Relaxed structures from a DFT study of interstitial Co inside the layer in free-standing monolayer 1T-SnS2

They can include metastable forms and reference structures, such as a clean host or a free molecule. Learned potentials proposed many of the starting structures, and made any amorphous part.

A slab (CoS72Sn36, net moment 1 μB), relaxed in HSE06:
109
Lattice="21.9573 0 0 -10.9787 19.0156 0 0 0 19" pbc="T T F"
S 5.539 1.079 7.948
S 20.079 1.081 7.943
S 1.836 1.203 7.909
S -0.046 4.296 7.906
S 3.714 4.297 7.906
S -1.852 7.422 7.921
S 1.834 7.447 7.881
S 5.518 7.422 7.921
S -3.667 10.566 7.933
S -0.007 10.591 7.905
S 3.673 10.59 7.906
S 7.333 10.566 7.934
S -1.831 13.741 7.935
S 5.497 13.741 7.936
S 1.833 13.753 7.923
S -7.315 16.804 7.94
S 10.983 16.801 7.941
S 9.16 1.058 7.976
S 12.811 1.062 7.972
S 16.462 1.057 7.976
S 7.306 4.206 7.987
S 10.977 4.217 7.978
S 14.646 4.217 7.977
S 18.316 4.208 7.985
S 9.154 7.382 7.959
S 12.811 7.383 7.968
S 16.469 7.382 7.959
S 10.986 10.554 7.964
S 14.637 10.555 7.964
S -5.479 13.712 7.956
S 9.145 13.712 7.958
S 12.811 13.745 8.013
S -3.653 16.895 7.965
S 0.004 16.915 7.952
S 3.661 16.915 7.953
S 7.318 16.894 7.965
Sn 10.819 18.889 9.241
Sn 1.836 3.348 9.304
Sn -0.007 6.405 9.349
Sn 1.833 9.537 9.34
Sn -7.155 18.883 9.253
Sn 10.991 0.001 9.422
Sn 14.632 0.001 9.422
Sn 9.141 3.172 9.436
Sn 12.811 3.17 9.429
Sn 16.481 3.172 9.435
Sn -3.65 6.338 9.409
Sn 7.316 6.337 9.409
Sn 10.98 6.331 9.421
Sn 14.643 6.331 9.42
Sn 3.673 6.405 9.351
Sn -5.482 9.495 9.404
Sn -1.832 9.527 9.371
Sn 5.498 9.527 9.371
Sn 9.148 9.495 9.404
Sn 12.812 9.493 9.42
Sn -3.65 12.664 9.395
Sn 0.005 12.686 9.368
Sn 3.661 12.686 9.368
Sn 7.316 12.663 9.397
Sn 10.975 12.65 9.431
Sn 14.648 12.65 9.43
Sn -5.459 15.793 9.426
Sn -1.816 15.84 9.398
Sn 1.833 15.849 9.391
Sn 5.481 15.84 9.398
Sn 9.124 15.793 9.428
Sn -3.615 19.005 9.432
Sn 7.28 19.004 9.432
Sn -1.788 3.179 9.454
Sn 5.452 3.177 9.456
Sn 12.81 15.817 9.526
Co 1.831 0.768 10.336
S -1.808 5.32 10.85
S 1.833 5.416 10.79
S -3.644 8.455 10.844
S 0.002 8.499 10.809
S 3.664 8.499 10.81
S 7.31 8.455 10.844
S -1.818 11.626 10.832
S 1.833 11.631 10.813
S 5.483 11.626 10.833
S 0.01 14.784 10.84
S 3.655 14.784 10.84
S 9.115 17.936 10.848
S 7.307 2.104 10.879
S 10.979 2.109 10.877
S 14.644 2.11 10.877
S 18.317 2.104 10.877
S 0.109 2.331 10.938
S 3.553 2.329 10.941
S 5.474 5.319 10.851
S 9.146 5.285 10.873
S 12.812 5.279 10.874
S 16.477 5.285 10.872
S 10.976 8.442 10.864
S 14.648 8.441 10.864
S -5.466 11.592 10.858
S 9.132 11.592 10.859
S 12.812 11.591 10.876
S -7.263 14.722 10.893
S 10.93 14.723 10.895
S -3.63 14.769 10.863
S 7.295 14.769 10.864
S -5.448 17.937 10.851
S -1.804 17.944 10.873
S 5.47 17.944 10.873
S 1.833 17.951 10.865
S -9.126 17.695 11.119

A slab (CoS72Sn36, net moment 3 μB), relaxed in HSE06:
109
Lattice="21.9573 0 0 -10.9787 19.0156 0 0 0 19" pbc="T T F"
Co 9.149 15.846 7.8
S 9.149 13.553 8.031
S 7.163 16.993 8.031
S 11.135 16.993 8.031
S 20.128 1.047 8.132
S 1.842 1.075 8.117
S 5.498 1.061 8.11
S 9.149 1.057 8.114
S 12.8 1.061 8.11
S 16.457 1.075 8.116
S -0.005 4.229 8.111
S 3.665 4.231 8.111
S 7.32 4.225 8.114
S 10.978 4.225 8.114
S 14.633 4.231 8.111
S 18.303 4.23 8.111
S -1.83 7.396 8.108
S 1.83 7.395 8.108
S 5.488 7.388 8.111
S 9.149 7.385 8.11
S 12.811 7.388 8.111
S 16.468 7.395 8.108
S 7.309 10.545 8.116
S 10.989 10.545 8.116
S -3.658 10.564 8.108
S -0.001 10.564 8.108
S 3.654 10.567 8.111
S 14.644 10.567 8.111
S -5.488 13.727 8.111
S -1.83 13.734 8.108
S 1.829 13.727 8.111
S 5.497 13.738 8.131
S 12.801 13.738 8.132
S -7.297 16.903 8.117
S -3.652 16.905 8.112
S -0.007 16.905 8.111
S 3.638 16.903 8.116
Sn 0.012 0.017 9.567
Sn 3.673 0.008 9.558
Sn 7.322 0.002 9.566
Sn 10.976 0.002 9.566
Sn 14.625 0.008 9.557
Sn 18.286 0.017 9.567
Sn -1.83 3.183 9.57
Sn 1.838 3.179 9.562
Sn 5.493 3.171 9.566
Sn 9.149 3.169 9.565
Sn 12.805 3.171 9.566
Sn 16.46 3.179 9.562
Sn -3.66 6.341 9.558
Sn 0 6.341 9.558
Sn 3.66 6.338 9.561
Sn 7.319 6.335 9.566
Sn 10.979 6.335 9.566
Sn 14.638 6.338 9.561
Sn -5.487 9.506 9.558
Sn -1.83 9.508 9.558
Sn 1.828 9.506 9.558
Sn 5.485 9.496 9.562
Sn 9.149 9.493 9.557
Sn 12.813 9.496 9.562
Sn -7.307 12.67 9.571
Sn -3.657 12.676 9.558
Sn -0.002 12.676 9.558
Sn 3.648 12.67 9.57
Sn 7.311 12.658 9.567
Sn 10.987 12.658 9.567
Sn -9.128 15.848 9.567
Sn -5.477 15.849 9.562
Sn -1.83 15.847 9.562
Sn 1.818 15.849 9.562
Sn 5.469 15.848 9.567
Sn 9.149 15.846 10.312
S 0.01 2.128 11.013
S 3.669 2.113 11.016
S 7.321 2.114 11.016
S 10.977 2.114 11.015
S 14.629 2.113 11.016
S 18.288 2.128 11.013
S -1.83 5.291 11.015
S 1.831 5.288 11.012
S 5.489 5.282 11.016
S 9.149 5.28 11.015
S 12.809 5.282 11.015
S 16.467 5.288 11.012
S 3.655 8.447 11.012
S 7.323 8.443 11.016
S 10.975 8.443 11.016
S 14.643 8.447 11.012
S -3.659 8.451 11.009
S 0 8.451 11.009
S -5.481 11.616 11.015
S -1.83 11.62 11.009
S 1.822 11.616 11.015
S 5.481 11.605 11.013
S 9.149 11.614 11.009
S 12.817 11.605 11.013
S -7.301 14.79 11.013
S -3.653 14.788 11.012
S -0.006 14.788 11.012
S 3.642 14.791 11.013
S -9.143 17.962 11.01
S -5.484 17.967 11.016
S -1.83 17.959 11.016
S 1.825 17.967 11.016
S 5.484 17.962 11.009
S 7.122 14.676 11.199
S 11.176 14.676 11.2
S 9.149 18.187 11.2

A slab (CoS72Sn36, charge +2, net moment 3 μB), relaxed in rev-vdW-DF2:
109
Lattice="22.0974 0 0 -11.0487 19.1369 0 0 0 19" pbc="T T F"
S 20.257 1.041 7.634
S 1.957 1.119 7.626
S 16.458 1.119 7.624
S 5.568 1.077 7.747
S 12.846 1.077 7.745
S 0.016 4.27 7.712
S 18.399 4.269 7.711
S 7.247 16.988 7.661
S 11.169 16.99 7.663
S 9.207 1.077 7.779
S 3.72 4.295 7.755
S 7.38 4.289 7.799
S 11.034 4.289 7.798
S 14.695 4.295 7.753
S -1.841 7.458 7.785
S 1.859 7.468 7.809
S 16.556 7.468 7.808
S -3.695 10.637 7.843
S 0.012 10.637 7.844
S -1.842 13.813 7.836
S -7.339 16.981 7.781
S -3.673 17.003 7.798
S -0.009 17.002 7.798
S 3.656 16.98 7.78
S 5.55 7.492 7.855
S 9.207 7.497 7.883
S 12.865 7.491 7.852
S 3.716 10.666 7.91
S 14.699 10.666 7.909
S -5.556 13.805 7.872
S 1.873 13.805 7.872
S 7.404 10.728 8.018
S 11.01 10.727 8.017
S 5.627 13.806 8.037
S 12.788 13.807 8.037
S 9.207 14.135 8.446
Co 9.208 16.377 8.443
Sn 0.128 0.057 8.987
Sn 18.287 0.056 8.984
Sn 3.744 0.024 9.204
Sn 14.671 0.024 9.201
Sn -1.841 3.196 9.153
Sn 1.866 3.219 9.188
Sn 16.549 3.219 9.187
Sn 7.385 0.012 9.267
Sn 11.03 0.012 9.267
Sn 5.541 3.205 9.254
Sn 9.207 3.199 9.282
Sn 12.874 3.205 9.252
Sn -3.681 6.379 9.252
Sn -0.002 6.379 9.253
Sn 3.683 6.382 9.293
Sn 7.367 6.377 9.335
Sn 11.048 6.377 9.333
Sn 14.732 6.382 9.292
Sn -5.513 9.56 9.34
Sn -1.842 9.562 9.312
Sn 1.829 9.559 9.341
Sn -3.67 12.75 9.336
Sn -0.013 12.75 9.336
Sn -1.841 15.949 9.302
Sn -9.113 15.989 9.326
Sn -5.48 15.953 9.305
Sn 1.797 15.953 9.305
Sn 5.43 15.989 9.324
Sn 5.506 9.544 9.405
Sn 9.208 9.538 9.45
Sn 12.909 9.543 9.403
Sn -7.324 12.746 9.432
Sn 3.64 12.746 9.431
Sn 7.293 12.689 9.657
Sn 11.12 12.69 9.654
S 9.208 17.885 10.393
S -0.015 2.04 10.598
S 18.429 2.04 10.596
S 3.663 2.12 10.698
S 14.752 2.119 10.696
S -1.842 5.259 10.706
S 1.82 5.276 10.734
S 16.595 5.275 10.733
S -9.236 18.13 10.676
S -5.531 18.097 10.748
S 1.85 18.098 10.747
S 5.554 18.13 10.673
S 7.359 2.131 10.754
S 11.057 2.131 10.753
S 5.509 5.3 10.781
S 9.208 5.305 10.803
S 12.906 5.3 10.779
S -3.67 8.47 10.789
S -0.014 8.47 10.79
S 3.65 8.466 10.835
S 14.764 8.466 10.833
S -1.842 11.682 10.818
S -3.675 14.893 10.806
S -0.008 14.893 10.806
S 3.658 14.923 10.85
S -1.841 18.086 10.768
S 7.349 8.482 10.886
S 11.066 8.481 10.885
S -5.484 11.68 10.861
S 1.801 11.68 10.861
S -7.34 14.923 10.85
Sn 9.207 15.475 10.875
S 5.428 11.623 10.989
S 12.985 11.622 10.987
S 9.208 11.676 11.056
S 6.992 14.753 11.375
S 11.422 14.753 11.376

A slab (CoS128Sn64, charge +2, net moment 3 μB), relaxed in r2SCAN+rVV10:
193
Lattice="29.2413 0 0 -14.6207 25.3237 0 0 0 19" pbc="T T F"
S 10.764 23.222 7.639
S 14.823 23.223 7.64
S 27.414 0.999 7.668
S 1.957 1.109 7.662
S 23.629 1.11 7.661
S 0.015 4.215 7.736
S 25.571 4.215 7.736
S 5.547 1.063 7.79
S 9.165 1.062 7.846
S 16.422 1.062 7.846
S 20.039 1.062 7.79
S 3.698 4.249 7.781
S 7.339 4.24 7.832
S 18.247 4.24 7.832
S 21.889 4.249 7.781
S -1.828 7.385 7.795
S 1.84 7.39 7.812
S 5.504 7.408 7.845
S 20.082 7.408 7.845
S 23.746 7.39 7.812
S -3.659 10.554 7.845
S 0.004 10.554 7.845
S -10.901 23.181 7.817
S 7.246 23.18 7.817
S 12.793 1.063 7.861
S 10.976 4.239 7.862
S 14.611 4.239 7.862
S 9.152 7.412 7.876
S 12.793 7.413 7.889
S 16.434 7.411 7.876
S 3.667 10.562 7.868
S 7.327 10.577 7.901
S 10.973 10.585 7.927
S 14.613 10.585 7.927
S 18.259 10.576 7.9
S 21.919 10.562 7.868
S -5.492 13.719 7.887
S -1.827 13.716 7.873
S 1.836 13.719 7.887
S 5.499 13.734 7.923
S 20.087 13.733 7.922
S -7.326 16.879 7.922
S -3.66 16.877 7.889
S 0.005 16.877 7.889
S 3.671 16.879 7.922
S -9.159 20.024 7.931
S -5.486 20.039 7.89
S -1.828 20.042 7.881
S 1.83 20.039 7.891
S 5.503 20.024 7.931
S -7.279 23.203 7.855
S -3.646 23.212 7.868
S -0.009 23.212 7.869
S 3.624 23.203 7.856
S 9.159 13.756 7.969
S 12.793 13.766 7.994
S 16.427 13.755 7.968
S 7.341 16.905 7.996
S 18.246 16.905 7.996
S 11.001 16.974 8.108
S 14.585 16.973 8.107
S 9.232 20.017 8.09
S 16.354 20.017 8.089
Co 12.793 22.677 8.334
S 12.793 20.375 8.537
Sn 0.143 0.044 8.993
Sn 25.444 0.044 8.991
Sn 3.736 0.026 9.222
Sn 21.85 0.026 9.221
Sn -1.827 3.165 9.162
Sn 1.861 3.195 9.198
Sn 23.725 3.195 9.198
Sn -3.656 6.331 9.246
Sn 0.001 6.331 9.246
Sn 7.353 0.013 9.303
Sn 10.979 0.008 9.33
Sn 14.607 0.008 9.33
Sn 18.233 0.013 9.304
Sn 5.513 3.186 9.269
Sn 9.154 3.178 9.316
Sn 12.793 3.176 9.332
Sn 16.432 3.179 9.317
Sn 20.073 3.186 9.269
Sn 3.667 6.343 9.282
Sn 7.321 6.342 9.32
Sn 10.969 6.34 9.345
Sn 14.617 6.34 9.345
Sn 18.266 6.342 9.319
Sn 21.919 6.342 9.282
Sn -5.48 9.492 9.307
Sn -1.828 9.491 9.295
Sn 1.825 9.492 9.308
Sn 5.482 9.497 9.338
Sn 20.104 9.497 9.338
Sn -3.651 12.652 9.335
Sn -0.004 12.652 9.335
Sn -12.677 22.201 9.314
Sn -9.067 22.163 9.337
Sn -5.452 22.159 9.342
Sn -1.828 22.158 9.342
Sn 1.797 22.159 9.342
Sn 5.412 22.163 9.338
Sn 9.021 22.201 9.314
Sn 9.139 9.498 9.37
Sn 12.793 9.497 9.383
Sn 16.448 9.498 9.37
Sn -7.301 12.652 9.359
Sn 3.646 12.652 9.36
Sn 7.298 12.65 9.397
Sn 10.962 12.651 9.432
Sn 14.624 12.651 9.432
Sn 18.289 12.65 9.396
Sn -9.114 15.812 9.414
Sn -5.469 15.816 9.367
Sn -1.828 15.817 9.351
Sn 1.814 15.816 9.367
Sn 5.459 15.812 9.415
Sn -7.277 18.983 9.38
Sn -3.644 18.985 9.353
Sn -0.011 18.985 9.354
Sn 3.622 18.983 9.381
Sn 9.108 15.796 9.484
Sn 12.793 15.796 9.523
Sn 16.478 15.795 9.482
Sn -10.904 18.98 9.476
Sn 7.248 18.98 9.476
Sn 10.871 18.925 9.71
Sn 14.716 18.924 9.708
S 12.793 24.069 10.402
S -0.015 2.013 10.583
S 25.601 2.012 10.583
S 3.64 2.103 10.693
S 21.946 2.102 10.693
S -1.828 5.214 10.683
S 1.81 5.238 10.711
S 23.777 5.238 10.711
S -3.647 8.403 10.75
S -0.008 8.403 10.75
S -12.817 24.314 10.657
S 9.163 24.315 10.656
S 7.303 2.118 10.763
S 10.963 2.117 10.795
S 14.623 2.117 10.795
S 18.284 2.118 10.763
S 5.471 5.267 10.758
S 9.131 5.277 10.794
S 12.793 5.279 10.808
S 16.455 5.277 10.794
S 20.115 5.267 10.758
S 3.64 8.419 10.777
S 7.299 8.434 10.811
S 10.961 8.44 10.834
S 14.625 8.44 10.834
S 18.288 8.434 10.81
S 21.947 8.419 10.777
S -5.469 11.581 10.802
S -1.828 11.578 10.789
S 1.814 11.581 10.802
S 5.463 11.587 10.833
S 20.123 11.587 10.833
S -7.287 14.756 10.849
S -3.647 14.754 10.819
S -0.009 14.754 10.82
S 3.631 14.755 10.85
S -5.463 17.932 10.837
S -1.828 17.929 10.822
S 1.807 17.932 10.837
S -7.29 21.114 10.825
S -3.648 21.103 10.816
S -0.007 21.103 10.816
S 3.635 21.114 10.826
Sn 12.793 21.675 10.816
S -9.138 24.294 10.756
S -5.479 24.278 10.795
S -1.828 24.274 10.804
S 1.824 24.278 10.795
S 5.484 24.294 10.756
S 9.124 11.601 10.867
S 12.793 11.603 10.884
S 16.462 11.601 10.866
S 7.273 14.746 10.9
S 18.313 14.746 10.9
S 10.95 14.767 10.949
S 14.637 14.766 10.948
S -9.087 17.935 10.896
S 5.432 17.935 10.897
S -10.934 21.153 10.851
S 7.279 21.153 10.851
S 9.03 17.879 11.029
S 16.556 17.878 11.029
S 12.794 17.957 11.084
S 10.599 20.999 11.361
S 14.988 21 11.359

A slab (CoS72Sn36, charge +1, net moment 2 μB), relaxed in r2SCAN+rVV10:
109
Lattice="21.931 0 0 -10.9655 18.9928 0 0 0 19" pbc="T T F"
Co 9.137 15.827 7.819
S 20.104 1.031 8.13
S 1.84 1.069 8.096
S 5.492 1.06 8.094
S 9.138 1.057 8.099
S 12.785 1.06 8.095
S 16.436 1.069 8.098
S -0.002 4.216 8.107
S 3.66 4.224 8.099
S 7.312 4.22 8.1
S 10.964 4.22 8.099
S 14.616 4.224 8.099
S 18.278 4.217 8.106
S -1.827 7.385 8.106
S 1.828 7.386 8.104
S 5.482 7.38 8.099
S 9.138 7.375 8.094
S 12.795 7.38 8.098
S 16.448 7.386 8.103
S 7.305 10.534 8.097
S 10.971 10.535 8.096
S -3.656 10.552 8.105
S 0.001 10.552 8.106
S 3.658 10.555 8.108
S 14.618 10.556 8.106
S 9.138 13.638 8.091
S -5.487 13.717 8.107
S -1.827 13.718 8.104
S 1.833 13.718 8.107
S 5.505 13.73 8.132
S 12.773 13.728 8.13
S -7.293 16.885 8.097
S -3.649 16.884 8.099
S -0.005 16.885 8.1
S 3.639 16.886 8.099
S 7.241 16.921 8.09
S 11.033 16.922 8.09
Sn 0.033 0.046 9.573
Sn 3.68 0.014 9.557
Sn 7.318 0.004 9.567
Sn 10.958 0.004 9.568
Sn 14.596 0.014 9.558
Sn 18.244 0.045 9.574
Sn -1.828 3.189 9.579
Sn 1.842 3.183 9.567
Sn 5.49 3.17 9.568
Sn 9.138 3.165 9.569
Sn 12.786 3.17 9.568
Sn 16.435 3.183 9.567
Sn -3.655 6.338 9.571
Sn 0.001 6.338 9.572
Sn 3.656 6.33 9.57
Sn 7.31 6.322 9.569
Sn 10.966 6.322 9.567
Sn 14.62 6.33 9.569
Sn -5.477 9.493 9.571
Sn -1.827 9.497 9.573
Sn 1.823 9.493 9.573
Sn 5.474 9.475 9.568
Sn 9.138 9.467 9.556
Sn 12.802 9.475 9.566
Sn 7.287 12.611 9.574
Sn 10.989 12.611 9.573
Sn -7.29 12.651 9.58
Sn -3.649 12.659 9.571
Sn -0.006 12.659 9.572
Sn 3.636 12.651 9.58
Sn -9.083 15.831 9.574
Sn -5.46 15.83 9.567
Sn -1.827 15.828 9.57
Sn 1.806 15.831 9.569
Sn 5.428 15.832 9.577
Sn 9.139 15.828 10.266
S 0.005 2.121 11.042
S 3.656 2.109 11.033
S 7.311 2.11 11.035
S 10.966 2.11 11.035
S 14.62 2.109 11.033
S 18.271 2.122 11.042
S -1.828 5.282 11.044
S 1.827 5.278 11.038
S 5.482 5.276 11.037
S 9.139 5.276 11.035
S 12.794 5.276 11.036
S 16.449 5.279 11.038
S -3.655 8.442 11.04
S -0.001 8.441 11.041
S 3.653 8.44 11.039
S 7.313 8.44 11.033
S 10.964 8.441 11.031
S 14.623 8.44 11.037
S -5.477 11.604 11.043
S -1.828 11.606 11.04
S 1.823 11.604 11.044
S 5.477 11.597 11.043
S 9.139 11.605 11.024
S 12.8 11.598 11.043
S -7.299 14.77 11.043
S -3.653 14.771 11.038
S -0.002 14.771 11.039
S 3.643 14.771 11.044
S -9.137 17.937 11.024
S -5.484 17.939 11.032
S -1.828 17.937 11.036
S 1.828 17.94 11.034
S 5.483 17.939 11.026
S 7.195 14.704 11.181
S 11.083 14.704 11.179
S 9.138 18.075 11.18

A slab (CoS72Sn36, charge +1, net moment 2 μB), relaxed in rev-vdW-DF2:
109
Lattice="22.0974 0 0 -11.0487 19.1369 0 0 0 19" pbc="T T F"
S 5.582 1.102 7.853
S 9.223 1.067 7.946
S 20.197 1.101 7.858
S 1.841 1.153 7.915
S -0.039 4.315 7.886
S 3.721 4.317 7.886
S -1.866 7.466 7.928
S 1.842 7.488 7.894
S 5.549 7.467 7.93
S -3.693 10.63 7.943
S 7.376 10.631 7.949
S -0.009 10.653 7.923
S 3.694 10.653 7.926
S -5.522 13.793 7.944
S -1.847 13.824 7.939
S 1.843 13.836 7.937
S 5.532 13.824 7.946
S -7.385 16.904 7.887
S 11.067 16.904 7.891
S -3.682 17.001 7.936
S 0.003 17.02 7.949
S 7.365 17.001 7.944
S 12.891 1.068 7.962
S 16.558 1.067 7.95
S 7.36 4.246 7.953
S 11.048 4.249 7.966
S 14.733 4.248 7.966
S 18.42 4.245 7.954
S 9.209 7.429 7.962
S 12.89 7.428 7.969
S 16.571 7.428 7.96
S 11.051 10.61 7.964
S 14.728 10.61 7.961
S 9.204 13.793 7.951
S 12.889 13.8 7.973
S 3.683 17.02 7.952
Sn -7.185 19.03 9.148
Sn 10.868 19.031 9.153
Sn 1.842 3.396 9.333
Sn 11.062 -0.001 9.446
Sn 14.718 -0.001 9.449
Sn -1.824 3.204 9.422
Sn 5.507 3.204 9.421
Sn 9.206 3.193 9.444
Sn 16.574 3.193 9.447
Sn -3.681 6.378 9.441
Sn 7.364 6.378 9.442
Sn -0.012 6.456 9.389
Sn 3.696 6.456 9.391
Sn -1.847 9.59 9.421
Sn 1.842 9.601 9.396
Sn 5.53 9.591 9.425
Sn 9.203 9.55 9.448
Sn 16.578 9.55 9.444
Sn -3.675 12.743 9.434
Sn 7.358 12.743 9.442
Sn 0.002 12.766 9.418
Sn 3.681 12.766 9.422
Sn -5.491 15.892 9.427
Sn -1.826 15.938 9.425
Sn 1.842 15.947 9.433
Sn 5.51 15.938 9.432
Sn 9.175 15.892 9.434
Sn -3.626 19.123 9.42
Sn 7.309 19.123 9.426
Sn 12.89 3.19 9.454
Sn 11.048 6.371 9.456
Sn 14.732 6.371 9.455
Sn 12.89 9.546 9.457
Sn 11.038 12.715 9.454
Sn 14.742 12.715 9.45
Sn 12.89 15.87 9.486
Co 1.844 0.66 10.388
S -5.539 18.089 10.843
S 9.223 18.09 10.849
S 7.324 2.106 10.9
S 11.037 2.119 10.933
S 14.743 2.12 10.935
S 18.456 2.108 10.904
S 0.154 2.237 10.921
S 3.53 2.238 10.92
S -1.804 5.314 10.903
S 5.487 5.313 10.903
S 9.192 5.305 10.934
S 12.89 5.306 10.942
S 16.588 5.306 10.934
S 1.841 5.441 10.865
S -3.666 8.498 10.922
S -0.003 8.545 10.894
S 3.685 8.545 10.897
S 7.349 8.497 10.926
S 11.043 8.493 10.94
S 14.739 8.494 10.938
S -5.509 11.674 10.928
S -1.838 11.705 10.915
S 1.84 11.705 10.903
S 5.52 11.705 10.92
S 9.193 11.673 10.934
S 12.891 11.679 10.938
S -7.323 14.843 10.931
S 11.008 14.843 10.934
S -3.67 14.882 10.921
S 0.002 14.884 10.916
S 3.679 14.884 10.92
S 7.353 14.883 10.929
S -1.836 18.064 10.924
S 1.84 18.068 10.933
S 5.518 18.065 10.929
S -9.207 17.84 11.147

A slab (CoS128Sn64, charge +1, net moment 2 μB), relaxed in r2SCAN+rVV10:
193
Lattice="29.2413 0 0 -14.6207 25.3237 0 0 0 19" pbc="T T F"
S 5.528 1.09 7.862
S 9.15 1.057 7.911
S 12.797 1.06 7.915
S 16.449 1.061 7.917
S 20.101 1.06 7.919
S 23.747 1.058 7.917
S 27.369 1.09 7.867
S 7.305 4.218 7.91
S 10.965 4.219 7.914
S 14.621 4.22 7.92
S 18.277 4.22 7.922
S 21.932 4.219 7.919
S 25.59 4.218 7.914
S -0.021 4.254 7.889
S 3.674 4.255 7.887
S -1.844 7.402 7.887
S 1.827 7.416 7.864
S 5.498 7.403 7.884
S 9.141 7.382 7.904
S 12.795 7.381 7.914
S 16.449 7.381 7.919
S 20.102 7.381 7.917
S 23.755 7.382 7.908
S 10.97 10.545 7.903
S 14.623 10.543 7.913
S 18.275 10.543 7.914
S 21.926 10.544 7.905
S -3.667 10.557 7.888
S -0.008 10.569 7.869
S 3.662 10.569 7.868
S 7.322 10.558 7.885
S -5.49 13.715 7.892
S -1.835 13.726 7.877
S 1.827 13.731 7.87
S 5.49 13.727 7.877
S 9.145 13.716 7.892
S 12.796 13.707 7.905
S 16.448 13.706 7.912
S 20.1 13.706 7.905
S -7.311 16.873 7.901
S -3.66 16.886 7.89
S -0.002 16.892 7.88
S 3.658 16.893 7.881
S 7.315 16.887 7.892
S 10.966 16.874 7.903
S 14.622 16.869 7.913
S 18.274 16.868 7.912
S -9.131 20.026 7.913
S -5.485 20.046 7.906
S 9.141 20.047 7.91
S 12.787 20.028 7.917
S 16.448 20.04 7.943
S -1.829 20.055 7.895
S 1.828 20.058 7.892
S 5.486 20.056 7.898
S -10.984 23.134 7.906
S 14.638 23.138 7.911
S -7.313 23.207 7.918
S -3.655 23.218 7.91
S 0.001 23.221 7.906
S 3.656 23.222 7.908
S 7.311 23.219 7.915
S 10.968 23.208 7.925
S 1.826 1.091 7.958
Sn -10.782 25.23 9.188
Sn 14.439 25.235 9.198
Sn -0.012 6.403 9.346
Sn 3.667 6.402 9.344
Sn -1.836 9.528 9.347
Sn 1.827 9.535 9.33
Sn 5.491 9.528 9.345
Sn -0.002 12.681 9.337
Sn 3.657 12.681 9.336
Sn -1.825 15.832 9.348
Sn 1.828 15.836 9.342
Sn 5.481 15.832 9.349
Sn 10.99 -0.001 9.382
Sn 14.627 0.001 9.381
Sn 18.269 0.001 9.383
Sn 21.907 -0.001 9.388
Sn -1.829 3.196 9.381
Sn 5.483 3.195 9.379
Sn 9.145 3.176 9.38
Sn 12.797 3.169 9.385
Sn 16.448 3.167 9.389
Sn 20.099 3.169 9.39
Sn 23.751 3.176 9.386
Sn 1.828 3.335 9.352
Sn -3.662 6.347 9.374
Sn 7.316 6.347 9.37
Sn 10.969 6.335 9.379
Sn 14.622 6.33 9.386
Sn 18.274 6.33 9.388
Sn 21.927 6.335 9.383
Sn -5.486 9.501 9.369
Sn 9.141 9.501 9.366
Sn 12.794 9.492 9.378
Sn 16.448 9.49 9.384
Sn 20.102 9.493 9.381
Sn 14.62 12.649 9.379
Sn 18.276 12.649 9.379
Sn -7.309 12.654 9.369
Sn -3.657 12.671 9.353
Sn 7.312 12.671 9.352
Sn 10.964 12.654 9.368
Sn -5.477 15.819 9.362
Sn 9.133 15.819 9.363
Sn 12.786 15.805 9.375
Sn 16.448 15.803 9.383
Sn 20.111 15.805 9.374
Sn 14.608 18.949 9.392
Sn 18.288 18.949 9.39
Sn -7.294 18.966 9.375
Sn -3.645 18.986 9.363
Sn 0.003 18.994 9.355
Sn 3.652 18.994 9.356
Sn 7.301 18.987 9.366
Sn 10.95 18.966 9.379
Sn -9.101 22.1 9.393
Sn -5.46 22.144 9.376
Sn 9.116 22.144 9.381
Sn 12.757 22.101 9.398
Sn -1.817 22.155 9.37
Sn 1.828 22.158 9.369
Sn 5.473 22.156 9.374
Sn -7.246 25.314 9.382
Sn 10.902 25.314 9.389
Sn 16.448 22.082 9.459
Co 1.834 0.652 10.47
S 7.284 2.104 10.834
S 10.955 2.108 10.848
S 25.614 2.105 10.84
S -1.808 5.292 10.833
S 5.463 5.292 10.83
S 9.127 5.277 10.843
S 23.769 5.278 10.848
S 1.827 5.397 10.819
S 10.958 8.441 10.841
S 21.938 8.442 10.845
S -3.645 8.451 10.83
S -0.004 8.488 10.811
S 3.659 8.487 10.81
S 7.3 8.451 10.827
S -5.475 11.608 10.831
S -1.825 11.626 10.814
S 1.828 11.627 10.803
S 5.481 11.625 10.813
S 9.13 11.607 10.829
S 12.787 11.602 10.842
S 16.448 11.601 10.848
S 20.109 11.603 10.843
S -7.3 14.763 10.836
S -3.649 14.776 10.822
S 0.002 14.78 10.81
S 3.653 14.779 10.81
S 7.304 14.775 10.822
S 10.956 14.762 10.836
S 14.616 14.761 10.845
S 18.281 14.762 10.845
S -9.121 17.913 10.846
S -5.471 17.929 10.835
S -1.822 17.936 10.823
S 1.827 17.938 10.819
S 5.477 17.936 10.825
S 9.127 17.929 10.838
S 12.777 17.912 10.848
S -3.645 21.096 10.838
S 0.003 21.099 10.833
S 3.651 21.099 10.834
S 7.3 21.096 10.843
S -9.124 24.278 10.815
S -1.821 24.263 10.846
S 1.827 24.264 10.846
S 12.78 24.279 10.821
S 14.618 2.107 10.852
S 18.277 2.107 10.854
S 21.94 2.108 10.854
S 0.094 2.221 10.901
S 3.562 2.227 10.9
S 12.787 5.274 10.85
S 16.447 5.274 10.855
S 20.109 5.275 10.854
S 14.617 8.438 10.85
S 18.278 8.438 10.852
S 16.449 17.917 10.853
S -10.921 21.05 10.869
S 14.578 21.049 10.872
S -7.287 21.089 10.853
S 10.943 21.089 10.858
S -5.464 24.259 10.853
S 5.475 24.263 10.851
S 9.12 24.259 10.859
S -12.792 23.987 11.138
